Relaxed structures from a DFT study of these cases:
- an O dangling bond (backed by two Hf) near the interface of amorphous HfO2 on monolayer WS2
- an O dangling bond (backed by two Hf) with Cl in place of the O near the interface of amorphous HfO2 on monolayer WS2

They can include metastable forms and reference structures, such as a clean host or a free molecule. Learned potentials proposed many of the starting structures, and made any amorphous part.

A periodic cell (ClH7Hf46O95S32W16), relaxed in HSE06+D3(BJ):
197
Lattice="12.6808 0 0 0 10.9819 0 0 0 19.6542" pbc="T T T"
S 1.236 1.274 1.582
S 4.4 1.275 1.583
S 7.571 1.277 1.581
S 10.752 1.283 1.606
S 2.816 4.01 1.592
S 5.989 4.013 1.578
S 9.162 3.995 1.609
S 12.337 4.014 1.584
S 1.241 6.76 1.569
S 4.395 6.773 1.591
S 7.577 6.764 1.571
S 10.761 6.767 1.585
S 2.831 9.52 1.572
S 5.989 9.514 1.591
S 9.165 9.522 1.604
S 12.342 9.518 1.561
W 2.817 0.361 3.136
W 5.986 0.359 3.136
W 9.151 0.368 3.14
W 12.343 0.35 3.135
W 1.237 3.099 3.146
W 4.407 3.103 3.135
W 7.57 3.102 3.138
W 2.823 5.848 3.131
W 5.993 5.849 3.123
W 9.161 5.849 3.122
W 12.344 5.85 3.128
W 1.245 8.593 3.113
W 4.406 8.6 3.135
W 7.566 8.587 3.128
W 10.769 8.592 3.121
W 10.756 3.116 3.152
S 9.165 9.486 4.647
S 1.229 1.262 4.686
S 4.402 1.273 4.687
S 7.561 1.276 4.692
S 10.742 1.273 4.682
S 2.832 4.023 4.688
S 5.989 4.028 4.678
S 9.156 4.03 4.69
S 12.344 4.04 4.689
S 1.249 6.769 4.676
S 4.413 6.763 4.675
S 7.577 6.762 4.672
S 10.744 6.761 4.666
S 2.817 9.505 4.679
S 5.991 9.508 4.692
S 12.354 9.494 4.66
H 9.028 10.134 6.7
H 11.264 7.464 6.979
H 9.012 3.421 7.145
O 2.487 2.064 7.227
O 11.904 10.696 7.282
O 12.056 2.602 7.354
O 12.136 7.552 7.371
O 9.158 10.807 7.373
H 6.293 5.455 7.472
Hf 10.725 1.224 7.561
O 1.603 4.798 7.62
O 6.71 6.324 7.58
O 3.636 6.659 7.656
O 5.333 3.922 7.816
O 4.311 9.834 7.83
O 8.949 2.846 7.922
O 1.909 9.813 7.97
Hf 3.097 0.556 8.323
O 5.175 1.132 8.267
Hf 1.048 2.892 8.34
Hf 3.602 4.771 8.294
O 11.011 5.042 8.334
Hf 12.655 9.321 8.415
O 7.563 9.017 8.494
Hf 0.108 5.858 8.564
Hf 3.255 8.266 8.641
Hf 6.592 2.629 8.674
Hf 5.98 10.255 8.854
O 1.296 7.553 9.065
O 7.5 0.714 9.263
O 1.067 1.155 9.307
Hf 7.207 7.09 9.27
O 9.109 6.465 9.433
O 10.707 8.875 9.417
Hf 9.103 10.09 9.42
O 10.466 0.746 9.458
O 2.971 3.248 9.589
O 7.495 4.415 9.577
Hf 9.62 4.44 9.601
O 5.303 8.123 9.583
O 0.567 4.293 9.887
O 3.729 5.575 10.182
O 3.181 0.21 10.328
O 12.201 6.578 10.448
O 0.456 9.74 10.367
O 5.96 2.576 10.54
O 11.109 3.229 10.586
O 3.069 8.319 10.763
O 5.802 10.597 10.788
Hf 10.221 7.382 10.938
O 8.457 8.571 10.865
O 8.557 2.676 11.047
O 6.506 6.253 11.091
Hf 1.187 0.56 11.196
Hf 0.891 7.97 11.177
Hf 10.311 1.605 11.332
Hf 4.634 7.013 11.302
O 8.878 10.959 11.328
Hf 7.107 1.099 11.446
O 10.266 5.375 11.375
Hf 2.974 4.024 11.46
Hf 6.871 4.192 11.569
Hf 12.209 4.71 11.629
Hf 4.058 10.228 11.868
O 1.536 5.45 11.961
O 1.814 2.338 12.098
O 11.652 8.297 12.119
O 12.059 0.81 12.204
O 4.915 4.28 12.3
O 5.244 8.632 12.503
O 2.1 10.283 12.494
Hf 8.29 9.333 12.777
O 4.581 0.674 13.047
O 9.298 7.436 13.002
O 1.541 7.923 13.027
O 6.882 2.469 13.062
O 8.213 4.722 13.062
O 3.795 6.575 13.148
O 7.156 10.905 13.199
O 9.833 1.739 13.312
O 12.327 3.625 13.364
O 9.989 9.873 13.515
O 12.222 6.198 13.636
O 2.816 4.059 13.677
Hf 1.823 6.114 13.981
Hf 11.092 7.991 14.042
Hf 11.212 0.406 14.139
Hf 1.348 2.641 14.136
O 6.057 5.995 14.225
Hf 8.567 3.06 14.295
Hf 5.054 7.783 14.348
Hf 4.663 4.512 14.438
Hf 8.094 6.325 14.425
O 7.222 8.345 14.428
Hf 1.641 9.492 14.381
Hf 5.928 0.935 14.46
O 12.286 9.63 14.537
O 1.724 0.586 14.666
O 3.595 9.144 14.843
O 10.04 6.243 15.142
O 4.821 2.551 15.152
Hf 11.608 4.838 15.158
O 12.467 1.809 15.349
O 0.985 4.608 15.3
O 1.42 7.582 15.367
O 10.221 3.338 15.453
O 7.858 4.577 15.541
O 3.468 5.871 15.473
O 7.549 1.839 15.55
O 5.737 10.331 15.671
O 10.209 0.607 15.806
O 9.973 8.794 15.869
O 2.294 2.631 16.101
O 12.043 6.612 16.386
O 5.271 7.838 16.381
O 5.299 4.564 16.594
O 7.908 6.965 16.552
Hf 7.095 8.934 16.607
O 1.671 9.722 16.634
Hf 1.295 0.772 16.712
Hf 3.925 9.559 16.851
Hf 11.247 2.167 17.033
Hf 4.245 2.477 17.106
O 11.901 4.134 17.11
Hf 10.261 7.227 17.084
Hf 0.881 7.783 17.233
O 8.096 10.562 17.172
O 3.346 0.573 17.302
Hf 1.269 4.029 17.278
Hf 7.134 5.094 17.32
Hf 10.28 10.269 17.348
O 12.084 0.206 17.422
Hf 7.745 1.594 17.516
Hf 3.811 6.041 17.451
O 1.672 5.969 17.842
O 3.085 7.969 17.805
O 5.792 1.537 17.905
O 11.683 8.537 17.902
O 0.586 2.272 18.009
O 3.285 4.037 18.046
O 9.745 1.362 18.175
O 7.658 3.464 18.163
O 5.67 9.506 18.15
O 9.068 8.594 18.284
O 5.654 6.125 18.548
H 5.845 10.396 18.485
Cl 9.508 5.484 18.625
H 5.821 6.886 19.108
H 9.014 8.494 19.236
